Relaxed structures from a DFT study of an adatom of Sb on free-standing monolayer 1T-PtS2

They can include metastable forms and reference structures, such as a clean host or a free molecule. Learned potentials proposed many of the starting structures, and made any amorphous part.

A slab (Pt25S50Sb, charge -1), relaxed in HSE06:
76
Lattice="17.6268 0 0 -8.8134 15.2653 0 0 0 18" pbc="T T F"
S 5.281 7.053 6.939
S 8.821 7.053 6.939
S 7.051 10.075 6.947
S 3.542 4.042 7.004
S 7.051 4.006 6.997
S 10.561 4.042 7.004
S -1.762 7.165 7.041
S 1.765 7.155 7.02
S 12.338 7.155 7.02
S 5.272 0.974 7.105
S 8.831 0.974 7.105
S -0.005 4.085 7.069
S 14.108 4.085 7.069
S -3.53 10.22 7.09
S 0.006 10.22 7.09
S 3.532 10.252 7.121
S 10.57 10.252 7.121
S -1.762 13.234 7.132
S 1.75 0.971 7.155
S 12.353 0.971 7.155
S -5.347 13.237 7.202
S 1.823 13.236 7.202
S 15.865 1.055 7.256
S 5.404 13.273 7.443
S 8.699 13.273 7.443
Pt 3.53 6.098 8.215
Pt 7.051 6.069 8.182
Pt 10.572 6.098 8.215
Pt 5.285 9.11 8.227
Pt 8.818 9.11 8.227
Pt 5.29 3.041 8.266
Pt 8.813 3.041 8.266
Pt 1.773 3.081 8.287
Pt 12.33 3.081 8.287
Pt -3.531 6.143 8.261
Pt 0.006 6.143 8.261
Pt -5.295 9.175 8.291
Pt -1.762 9.184 8.294
Pt 1.771 9.175 8.291
Pt -1.762 15.26 8.348
Pt 3.516 0.004 8.395
Pt 10.587 0.004 8.395
Pt -1.762 3.134 8.361
Pt -3.534 12.222 8.359
Pt 0.01 12.222 8.359
Pt -0.008 0.11 8.538
Pt 14.111 0.11 8.538
Pt 3.554 12.221 8.471
Pt 10.549 12.221 8.471
Pt 7.051 12.025 8.581
S 5.291 5.093 9.439
S 8.811 5.093 9.439
S 7.051 8.073 9.405
S 3.529 2.086 9.54
S 7.051 2.055 9.524
S 10.574 2.086 9.54
S 1.774 5.128 9.476
S 12.328 5.128 9.476
S -1.762 5.188 9.519
S 3.527 8.101 9.469
S 10.575 8.101 9.469
S -3.529 8.154 9.5
S 0.004 8.154 9.501
S 0.041 2.216 9.617
S 14.061 2.216 9.617
S 5.236 11 9.648
S 8.867 11 9.648
S -5.265 11.163 9.588
S -1.762 11.194 9.554
S 1.741 11.163 9.588
S -3.518 14.254 9.6
S -0.006 14.254 9.6
S -7.045 14.284 9.706
S 3.52 14.284 9.707
S 7.051 15.089 10.113
Sb 7.052 12.929 11.061

A slab (Pt25S50Sb, charge +2, net moment 1 μB), relaxed in rev-vdW-DF2:
76
Lattice="17.756 0 0 -8.878 15.3771 0 0 0 18" pbc="T T F"
S 7.083 4.099 6.744
S 10.656 4.099 6.742
S 8.87 7.194 6.743
S 1.775 1.028 6.827
S 5.314 1.009 6.793
S 8.88 1.007 6.774
S 12.444 1.004 6.812
S 15.945 1.046 6.811
S 3.496 4.08 6.835
S 14.231 4.099 6.812
S -1.758 7.169 6.833
S 1.756 7.172 6.832
S 5.302 7.191 6.78
S 12.446 7.183 6.773
S 0.005 10.249 6.835
S -3.539 10.253 6.812
S 3.545 10.271 6.832
S 7.093 10.31 6.835
S 10.662 10.271 6.793
S -5.331 13.33 6.819
S -1.771 13.316 6.812
S 1.791 13.315 6.833
S 8.875 13.326 6.827
S 0.002 4.08 6.879
S 5.346 13.336 6.879
Pt 7.104 0 8.036
Pt 10.646 0.004 8.048
Pt 5.33 3.078 8.02
Pt 8.871 3.08 7.99
Pt 12.406 3.089 8.019
Pt 3.552 6.147 8.048
Pt 7.098 6.154 7.993
Pt 10.646 6.156 7.99
Pt 14.198 6.155 8.048
Pt -5.326 9.225 8.035
Pt 5.33 9.228 8.048
Pt 8.877 9.223 8.02
Pt -8.874 15.375 8.027
Pt 3.563 0.002 8.069
Pt 14.173 0.034 8.105
Pt 1.807 3.072 8.131
Pt 15.936 3.086 8.105
Pt 0 6.149 8.101
Pt -1.774 9.225 8.07
Pt 1.777 9.226 8.076
Pt -3.547 12.3 8.058
Pt 0.002 12.301 8.07
Pt 3.553 12.303 8.101
Pt 7.121 12.276 8.131
Pt 10.658 12.291 8.068
S 8.87 5.13 9.226
S 3.596 2.045 9.329
S 7.106 2.07 9.251
S 10.632 2.077 9.259
S 14.15 2.082 9.33
S -1.801 5.139 9.342
S 1.795 5.132 9.349
S 5.35 5.126 9.268
S 12.395 5.132 9.259
S -3.568 8.196 9.293
S 0.001 8.204 9.326
S 3.574 8.189 9.291
S 7.114 8.182 9.268
S 10.638 8.189 9.251
S 8.905 11.24 9.329
S -5.326 11.266 9.3
S -1.779 11.279 9.309
S 1.775 11.275 9.326
S 5.331 11.257 9.348
S -7.111 14.357 9.312
S -3.542 14.357 9.3
S -0.004 14.369 9.293
S 3.528 14.368 9.342
S -0.069 2.015 9.369
S 7.099 14.43 9.368
Sb 17.019 0.425 11.258

A slab (Pt25S50Sb, charge +1, net moment 2 μB), relaxed in rev-vdW-DF2:
76
Lattice="17.756 0 0 -8.878 15.3771 0 0 0 18" pbc="T T F"
S 7.097 4.094 6.535
S 10.658 4.094 6.535
S 5.319 7.175 6.535
S 8.878 7.176 6.522
S 12.437 7.175 6.535
S 7.099 10.259 6.535
S 10.656 10.26 6.535
S 1.782 1.021 6.562
S 5.323 1.018 6.559
S 8.878 1.017 6.551
S 12.433 1.018 6.558
S 15.974 1.021 6.561
S 0 4.109 6.56
S 3.539 4.093 6.559
S 14.216 4.094 6.557
S -1.768 7.176 6.558
S 1.767 7.176 6.558
S -3.545 10.256 6.551
S 0 10.253 6.563
S 3.544 10.256 6.551
S -5.323 13.334 6.559
S -1.774 13.326 6.563
S 1.774 13.326 6.563
S 5.322 13.333 6.558
S 8.878 13.341 6.559
Pt 7.104 0 7.803
Pt 10.652 0 7.803
Pt 1.799 3.089 7.815
Pt 5.333 3.078 7.792
Pt 8.878 3.076 7.783
Pt 12.423 3.078 7.792
Pt 15.956 3.089 7.812
Pt 0 6.156 7.814
Pt 3.556 6.155 7.792
Pt 7.104 6.152 7.773
Pt 10.652 6.152 7.772
Pt 14.199 6.155 7.793
Pt -5.327 9.226 7.783
Pt -1.776 9.228 7.803
Pt 1.776 9.228 7.803
Pt 5.327 9.226 7.782
Pt 8.878 9.224 7.772
Pt -3.55 12.301 7.803
Pt 0 12.302 7.808
Pt 3.55 12.301 7.803
Pt 7.102 12.295 7.793
Pt 10.654 12.295 7.793
Pt 8.878 15.35 7.815
Pt -5.322 15.375 7.815
Pt 5.322 15.374 7.814
S -0.001 2.052 9.012
S 7.104 2.06 9.035
S 10.652 2.06 9.034
S 5.338 5.132 9.033
S 8.878 5.132 9.018
S 12.418 5.132 9.033
S -3.561 8.198 9.035
S 3.561 8.198 9.034
S 7.108 8.199 9.018
S 10.648 8.198 9.018
S -5.334 11.27 9.035
S -1.779 11.275 9.05
S 1.779 11.274 9.05
S 5.334 11.27 9.035
S 8.878 11.263 9.033
S 3.564 2.055 9.059
S 14.192 2.054 9.058
S -1.785 5.134 9.058
S 1.785 5.135 9.059
S 0 8.204 9.053
S -7.1 14.339 9.06
S 7.099 14.339 9.059
S -3.548 14.351 9.054
S 0 14.356 9.05
S 3.549 14.351 9.054
Sb -0.02 2.064 11.478

A slab (Pt25S50Sb, net moment 1 μB), relaxed in rev-vdW-DF2:
76
Lattice="17.756 0 0 -8.878 15.3771 0 0 0 18" pbc="T T F"
S 5.32 7.14 6.947
S 8.885 7.14 6.947
S 7.102 4.045 6.976
S 3.56 4.074 6.986
S 10.645 4.074 6.986
S -1.776 7.213 7.037
S 1.774 7.204 7.011
S 12.431 7.204 7.011
S 7.102 10.163 6.96
S 5.302 0.98 7.08
S 8.903 0.98 7.079
S -0.012 4.113 7.064
S 14.217 4.113 7.064
S -3.557 10.288 7.074
S 0.006 10.288 7.074
S 3.56 10.314 7.106
S 10.645 10.314 7.106
S -1.776 13.327 7.102
S 1.728 0.967 7.159
S 12.477 0.967 7.158
S -5.387 13.332 7.175
S 1.836 13.332 7.174
S 15.98 1.059 7.263
S 5.444 13.376 7.428
S 8.761 13.376 7.428
Pt 3.555 6.141 8.222
Pt 7.102 6.115 8.191
Pt 10.65 6.141 8.222
Pt 1.786 3.103 8.294
Pt 5.327 3.063 8.261
Pt 8.877 3.063 8.261
Pt 12.419 3.103 8.293
Pt -3.557 6.186 8.276
Pt 0.005 6.186 8.276
Pt -5.332 9.239 8.3
Pt -1.776 9.25 8.302
Pt 1.781 9.239 8.3
Pt 5.322 9.17 8.257
Pt 8.883 9.17 8.257
Pt -1.776 15.373 8.334
Pt 3.539 0.003 8.394
Pt 10.665 0.003 8.394
Pt -1.776 3.156 8.384
Pt -3.558 12.312 8.353
Pt 0.007 12.312 8.353
Pt 3.57 12.31 8.466
Pt 10.635 12.31 8.466
Pt -0.004 0.104 8.569
Pt 14.209 0.104 8.569
Pt 7.102 12.126 8.57
S 7.102 2.068 9.535
S 5.333 5.124 9.462
S 8.871 5.124 9.462
S 1.795 5.161 9.502
S 12.409 5.161 9.502
S 7.102 8.127 9.457
S -3.556 8.216 9.531
S 0.004 8.216 9.532
S 3.549 8.156 9.507
S 10.656 8.156 9.507
S 3.56 2.098 9.56
S 10.645 2.098 9.56
S -1.776 5.225 9.557
S -5.304 11.25 9.606
S -1.776 11.282 9.572
S 1.753 11.25 9.606
S -3.541 14.364 9.608
S -0.01 14.364 9.608
S 0.049 2.237 9.663
S 14.156 2.237 9.662
S 5.255 11.089 9.678
S 8.949 11.089 9.678
S -7.08 14.376 9.738
S 3.528 14.376 9.738
S 7.102 15.247 10.178
Sb 7.104 12.983 11.053

A slab (Pt25S50Sb, charge -1), relaxed in rev-vdW-DF2:
76
Lattice="17.756 0 0 -8.878 15.3771 0 0 0 18" pbc="T T F"
S 3.583 4.097 6.983
S 7.103 4.072 6.988
S 10.622 4.098 6.984
S -1.776 7.203 7.033
S 1.779 7.204 7.02
S 5.337 7.172 6.977
S 8.868 7.172 6.978
S 12.426 7.204 7.021
S 1.847 1.018 7.076
S 5.325 0.986 7.086
S 8.88 0.986 7.086
S 12.358 1.018 7.076
S -0.013 4.092 7.063
S 14.218 4.092 7.063
S -3.56 10.28 7.095
S 0.008 10.281 7.095
S -1.776 13.326 7.127
S 3.563 10.318 7.173
S 7.103 10.331 7.173
S 10.642 10.318 7.174
S -5.393 13.32 7.22
S 1.842 13.32 7.219
S 15.981 0.972 7.367
S 5.469 13.336 7.6
S 8.735 13.336 7.601
Pt 3.56 6.149 8.235
Pt 7.102 6.131 8.226
Pt 10.645 6.149 8.236
Pt 1.805 3.105 8.279
Pt 5.335 3.072 8.265
Pt 8.87 3.072 8.265
Pt 12.4 3.105 8.28
Pt -3.556 6.171 8.272
Pt 0.004 6.171 8.271
Pt -5.324 9.229 8.331
Pt -1.776 9.236 8.313
Pt 1.773 9.229 8.33
Pt 5.314 9.185 8.332
Pt 8.891 9.185 8.333
Pt 3.559 0.004 8.407
Pt 10.646 0.004 8.407
Pt -1.776 3.127 8.391
Pt -3.554 12.303 8.382
Pt 0.003 12.303 8.381
Pt -1.776 15.373 8.356
Pt 0.036 0.08 8.628
Pt 14.169 0.08 8.628
Pt 3.559 12.292 8.557
Pt 10.645 12.292 8.558
Pt 7.102 12.091 8.833
S 7.102 2.072 9.546
S 5.33 5.129 9.48
S 8.874 5.129 9.481
S -1.775 5.208 9.545
S 1.795 5.163 9.504
S 12.41 5.162 9.506
S 3.538 8.144 9.538
S 7.102 8.128 9.523
S 10.667 8.144 9.539
S -3.546 8.192 9.541
S -0.005 8.192 9.54
S 3.57 2.104 9.551
S 10.635 2.104 9.552
S -1.776 11.262 9.594
S -0.02 14.35 9.641
S -3.531 14.35 9.641
S 0.085 2.238 9.651
S 14.12 2.237 9.651
S -5.27 11.229 9.654
S 1.719 11.228 9.653
S 5.203 11.039 9.811
S 9.002 11.039 9.812
S -7.027 14.394 9.774
S 3.477 14.394 9.773
Sb 7.102 15.318 10.569
S 7.101 13.007 11.023
